Relaxed structures: Fm-3m Al(111) on R-3 CaSnO3(0001)

4 cells of Al(111) on 1 of CaSnO3(0001), with [1-10] along [1-210]; the film is strained by −2.2% and −2.2% in the plane and +1.9% along its normal. The learned potential PET-MAD placed the film on the substrate, for up to three pairs of terminations. DFT then relaxed up to 6 Å on each side of the interface, with the rest of the substrate held and the rest of the film rigid, and the same atoms of each slab alone.

The interface (Al24Ca8O24Sn8), relaxed in r2SCAN+rVV10:
64
Lattice="5.5036 0 0 -2.7518 4.7662 0 0 0 48" pbc="T T F"
Ca -2.751 4.766 7.444
O 3.435 0.041 8.112
O 1.07 1.768 8.114
O 3.75 2.955 8.114
Sn 0.001 3.176 9.136
Sn 2.752 1.588 9.35
O -0.977 1.83 10.42
O 1.655 3.001 10.422
O -0.673 4.697 10.423
Ca -2.75 4.765 11.371
Ca 0 3.178 12.249
O 3.876 0.171 13.186
O 0.962 1.324 13.186
O 3.418 3.271 13.186
Sn 2.752 1.589 14.159
Sn 0 0 14.54
O 1.79 0.264 15.513
O 4.38 1.418 15.513
O 2.086 3.084 15.513
Ca 0 3.178 16.45
Ca 2.752 1.589 17.334
O 0.666 1.683 18.271
O -1.628 3.348 18.271
O 0.962 4.502 18.271
Sn 0 0 19.244
Sn 0 3.178 19.625
O -0.666 1.495 20.598
O 1.79 3.442 20.598
O -1.124 4.596 20.598
Ca 2.752 1.591 21.523
Ca 0.005 0.001 22.385
O 3.442 0.081 23.402
O 1.137 1.695 23.381
O 3.768 2.98 23.351
Sn 0.063 3.169 24.407
Sn 2.815 1.619 24.665
O -0.945 1.895 25.619
O 1.722 3.01 25.591
O 2.319 0.004 25.938
Ca 0.034 0.043 26.228
Al -0.129 4.7 27.878
Al 1.226 2.305 28.842
Al 3.993 2.328 28.813
Al 2.589 4.677 29.118
Al 2.575 1.494 31.219
Al -0.2 1.531 31.271
Al -1.542 3.882 31.308
Al 1.166 3.889 31.293
Al 1.191 0.712 33.626
Al 3.943 0.712 33.626
Al -0.185 3.095 33.626
Al 2.567 3.095 33.626
Al 1.191 2.3 35.965
Al 3.943 2.3 35.965
Al -0.185 4.684 35.965
Al 2.567 4.684 35.965
Al -0.183 1.501 38.299
Al 2.568 1.501 38.299
Al -1.559 3.884 38.299
Al 1.193 3.884 38.299
Al 1.19 0.703 40.656
Al 3.942 0.703 40.656
Al -0.186 3.086 40.656
Al 2.566 3.086 40.656

The strained slab of Fm-3m Al(111) alone (Al24), relaxed in r2SCAN+rVV10:
24
Lattice="5.5036 0 0 -2.7518 4.7662 0 0 0 25.6" pbc="T T F"
Al 1.214 2.309 6.939
Al 3.966 2.311 6.942
Al -0.161 4.693 6.942
Al 2.592 4.693 6.94
Al -0.159 1.511 9.293
Al 2.593 1.511 9.295
Al -1.532 3.895 9.294
Al 1.219 3.895 9.294
Al 1.212 0.719 11.631
Al 3.963 0.719 11.631
Al -0.164 3.102 11.631
Al 2.587 3.102 11.631
Al 1.212 2.308 13.971
Al 3.963 2.308 13.971
Al -0.164 4.691 13.971
Al 2.587 4.691 13.971
Al -0.163 1.509 16.305
Al 2.589 1.509 16.305
Al -1.538 3.892 16.305
Al 1.213 3.892 16.305
Al 1.211 0.71 18.662
Al 3.962 0.71 18.662
Al -0.165 3.093 18.662
Al 2.587 3.093 18.662
